Relaxed structures: R-3m RbPrSe2(10-14) on P-3m1 HfS2(0001)

3 cells of RbPrSe2(10-14) on 11 of HfS2(0001), with [20-2-1] along [5-4-10]; the film is strained by +3.8% and −2.1% in the plane and −0.1% along its normal. The learned potential PET-MAD placed the film on the substrate, for up to three pairs of terminations. DFT then relaxed up to 6 Å on each side of the interface, with the rest of the substrate held and the rest of the film rigid, and the same atoms of each slab alone.

The interface (44 Hf, 18 Pr, 18 Rb, 88 S and 36 Se atoms), relaxed in r2SCAN+rVV10:
204
Lattice="-1.8149 9.4306 0 -12.7044 -3.1435 0 0 0 53.76" pbc="T T F"
S -10.891 -2.104 6.949
S -12.706 1.04 6.949
S -9.076 1.04 6.949
S -5.446 1.04 6.949
S -1.817 1.04 6.949
S -10.891 4.183 6.949
S -7.261 4.183 6.949
S -3.631 4.183 6.949
S -9.076 7.327 6.949
S -5.446 7.327 6.949
S -1.817 7.327 6.949
Hf -10.895 -0.014 8.384
Hf -7.265 -0.014 8.384
Hf -3.635 -0.014 8.384
Hf -12.71 3.13 8.384
Hf -9.08 3.13 8.384
Hf -5.45 3.13 8.384
Hf -1.82 3.13 8.384
Hf -10.895 6.273 8.384
Hf -7.265 6.273 8.384
Hf -3.635 6.273 8.384
Hf -1.82 9.417 8.384
S -12.708 -1.055 9.819
S -9.078 -1.055 9.819
S -5.448 -1.055 9.819
S -10.893 2.088 9.819
S -7.263 2.088 9.819
S -3.633 2.088 9.819
S -12.708 5.232 9.819
S -9.078 5.232 9.819
S -5.448 5.232 9.819
S -1.818 5.232 9.819
S -3.633 8.375 9.819
S -10.89 -2.096 12.83
S -12.704 1.048 12.83
S -9.075 1.048 12.83
S -5.445 1.048 12.83
S -1.815 1.048 12.83
S -10.89 4.191 12.83
S -7.26 4.191 12.83
S -3.63 4.191 12.83
S -9.075 7.335 12.83
S -5.445 7.335 12.83
S -1.815 7.335 12.83
Hf -10.89 0 14.266
Hf -7.26 0 14.266
Hf -3.63 0 14.266
Hf 0 0 14.266
Hf -12.704 3.144 14.266
Hf -9.075 3.144 14.266
Hf -5.445 3.143 14.266
Hf -1.815 3.144 14.266
Hf -10.889 6.287 14.266
Hf -7.26 6.287 14.266
Hf -3.63 6.287 14.266
S -12.704 -1.048 15.702
S -9.075 -1.048 15.702
S -5.445 -1.048 15.702
S -10.889 2.096 15.702
S -7.26 2.096 15.702
S -3.63 2.096 15.702
S -12.704 5.239 15.702
S -9.075 5.239 15.702
S -5.445 5.239 15.702
S -1.815 5.239 15.702
S -3.63 8.383 15.702
S -10.89 -2.096 18.715
S -12.704 1.048 18.715
S -9.075 1.048 18.715
S -5.445 1.048 18.715
S -1.815 1.048 18.715
S -10.89 4.191 18.715
S -7.26 4.191 18.715
S -3.63 4.191 18.715
S -9.075 7.335 18.715
S -5.445 7.335 18.715
S -1.815 7.335 18.715
Hf -10.89 0 20.151
Hf -7.26 0 20.151
Hf -3.63 0 20.151
Hf 0 0 20.151
Hf -12.704 3.144 20.151
Hf -9.075 3.144 20.151
Hf -5.445 3.143 20.151
Hf -1.815 3.144 20.151
Hf -10.889 6.287 20.151
Hf -7.26 6.287 20.151
Hf -3.63 6.287 20.151
S -12.704 -1.048 21.587
S -9.075 -1.048 21.587
S -5.445 -1.048 21.587
S -10.889 2.096 21.587
S -7.26 2.096 21.587
S -3.63 2.096 21.587
S -12.704 5.239 21.587
S -9.075 5.239 21.587
S -5.445 5.239 21.587
S -1.815 5.239 21.587
S -3.63 8.383 21.587
S -9.062 1.058 24.548
S -10.881 4.192 24.545
S -10.897 -2.099 24.559
S -12.717 1.049 24.579
S -5.429 1.069 24.594
S -1.817 1.061 24.606
S -7.218 4.196 24.581
S -3.616 4.201 24.624
S -9.064 7.341 24.566
S -5.443 7.342 24.605
S -1.836 7.338 24.588
Hf -12.703 -3.14 26.021
Hf -10.876 0.003 25.979
Hf -7.26 0.004 26.001
Hf -3.634 0.003 26.043
Hf -5.434 3.147 26.047
Hf -1.803 3.146 26.048
Hf -12.695 3.165 25.986
Hf -9.06 3.158 25.977
Hf -10.894 6.29 25.981
Hf -7.273 6.294 26.018
Hf -3.637 6.306 26.051
S -9.077 -1.045 27.434
S -10.872 2.099 27.422
S -12.688 5.24 27.439
S -9.087 5.241 27.43
S -12.665 -1.045 27.466
S -5.465 -1.04 27.475
S -7.274 2.094 27.461
S -3.615 2.097 27.501
S -5.457 5.253 27.493
S -1.784 5.262 27.481
S -3.629 8.398 27.49
Rb -7.719 4.066 30.414
Rb -12.015 3.024 30.475
Rb -3.532 5.081 30.461
Se -10.3 6.326 30.523
Se -6.043 7.352 30.582
Se -1.815 8.43 30.557
Pr -11.051 -1.707 30.777
Pr -6.805 -0.689 30.782
Pr -2.576 0.354 30.787
Se -9.387 0.837 30.794
Se -5.167 1.856 30.803
Se -0.944 2.929 30.815
Se -11.055 -1.605 33.659
Se -6.826 -0.566 33.669
Se -2.589 0.484 33.672
Pr -9.406 0.961 33.768
Pr -5.175 1.997 33.778
Pr -0.94 3.049 33.781
Rb -10.317 5.607 33.809
Rb -6.087 6.65 33.837
Rb -1.849 7.704 33.823
Se -11.981 2.418 33.961
Se -7.742 3.468 33.955
Se -3.513 4.51 33.961
Se -9.402 0.915 36.791
Se -5.167 1.963 36.791
Se -0.932 3.01 36.791
Rb -11.059 -2.304 36.976
Rb -6.824 -1.256 36.976
Rb -2.59 -0.208 36.976
Pr -11.965 2.412 36.976
Pr -7.73 3.46 36.976
Pr -3.495 4.508 36.976
Se -10.295 4.957 37.161
Se -6.06 6.005 37.161
Se -1.825 7.053 37.161
Se -11.913 2.437 39.982
Se -7.678 3.485 39.982
Se -3.443 4.533 39.982
Rb -9.336 0.266 40.168
Rb -5.101 1.314 40.168
Rb -0.866 2.362 40.168
Pr -10.241 4.982 40.168
Pr -6.006 6.03 40.168
Pr -1.771 7.078 40.168
Se -12.806 6.48 40.352
Se -8.571 7.527 40.352
Se -4.337 8.575 40.352
Se -10.24 5.025 43.221
Se -6.006 6.073 43.221
Se -1.771 7.121 43.221
Rb -11.915 1.845 43.387
Rb -7.681 2.893 43.387
Rb -3.446 3.941 43.387
Pr -12.81 6.503 43.404
Pr -8.575 7.551 43.404
Pr -4.341 8.599 43.404
Se -9.345 -0.342 43.48
Se -5.11 0.706 43.48
Se -0.875 1.754 43.48
Pr -9.366 -0.167 46.388
Pr -5.131 0.88 46.388
Pr -0.896 1.928 46.388
Se -12.836 6.676 46.397
Se -8.601 7.724 46.397
Se -4.366 8.772 46.397
Rb -10.259 4.454 46.706
Rb -6.024 5.502 46.706
Rb -1.789 6.55 46.706
Se -11.921 1.186 46.76
Se -7.686 2.234 46.76
Se -3.451 3.282 46.76

The strained slab of R-3m RbPrSe2(10-14) alone (18 Pr, 18 Rb and 36 Se atoms), relaxed in r2SCAN+rVV10:
72
Lattice="-1.8149 9.4306 0 -12.7044 -3.1435 0 0 0 30.24" pbc="T T F"
Rb -11.954 3.003 6.978
Rb -7.717 4.054 6.977
Rb -3.488 5.094 6.976
Se -10.285 6.296 6.983
Se -6.051 7.344 6.982
Se -1.816 8.392 6.982
Se -9.378 0.786 7.327
Se -5.142 1.834 7.327
Se -0.908 2.881 7.327
Pr -11.031 -1.788 7.374
Pr -6.796 -0.739 7.374
Pr -2.561 0.307 7.374
Se -11.048 -1.619 10.239
Se -6.813 -0.571 10.239
Se -2.578 0.476 10.239
Pr -9.399 0.963 10.312
Pr -5.164 2.01 10.312
Pr -0.929 3.058 10.312
Rb -10.295 5.605 10.33
Rb -6.066 6.647 10.327
Rb -1.827 7.7 10.328
Se -11.969 2.421 10.488
Se -7.734 3.469 10.487
Se -3.499 4.517 10.487
Se -9.401 0.965 13.338
Se -5.166 2.012 13.338
Se -0.931 3.06 13.338
Rb -11.058 -2.254 13.523
Rb -6.823 -1.206 13.523
Rb -2.589 -0.159 13.523
Pr -11.963 2.462 13.523
Pr -7.729 3.51 13.523
Pr -3.494 4.557 13.523
Se -10.294 5.007 13.707
Se -6.059 6.054 13.707
Se -1.824 7.102 13.707
Se -11.912 2.487 16.529
Se -7.677 3.535 16.529
Se -3.442 4.583 16.529
Rb -9.335 0.316 16.714
Rb -5.1 1.364 16.714
Rb -0.865 2.412 16.714
Pr -10.24 5.032 16.714
Pr -6.005 6.08 16.714
Pr -1.77 7.128 16.714
Se -12.805 6.529 16.899
Se -8.57 7.577 16.899
Se -4.335 8.625 16.899
Se -10.239 5.075 19.767
Se -6.005 6.123 19.767
Se -1.77 7.17 19.767
Rb -11.914 1.895 19.934
Rb -7.68 2.943 19.934
Rb -3.445 3.991 19.934
Se -9.344 -0.292 20.027
Se -5.109 0.755 20.027
Se -0.874 1.803 20.027
Pr -12.809 6.553 19.951
Pr -8.574 7.601 19.951
Pr -4.34 8.649 19.951
Se -11.02 -2.705 22.944
Se -6.785 -1.657 22.944
Se -2.55 -0.609 22.944
Pr -9.365 -0.118 22.934
Pr -5.13 0.93 22.934
Pr -0.895 1.978 22.934
Se -11.92 1.236 23.306
Se -7.685 2.284 23.306
Se -3.45 3.331 23.306
Rb -10.258 4.504 23.253
Rb -6.023 5.551 23.253
Rb -1.788 6.599 23.253
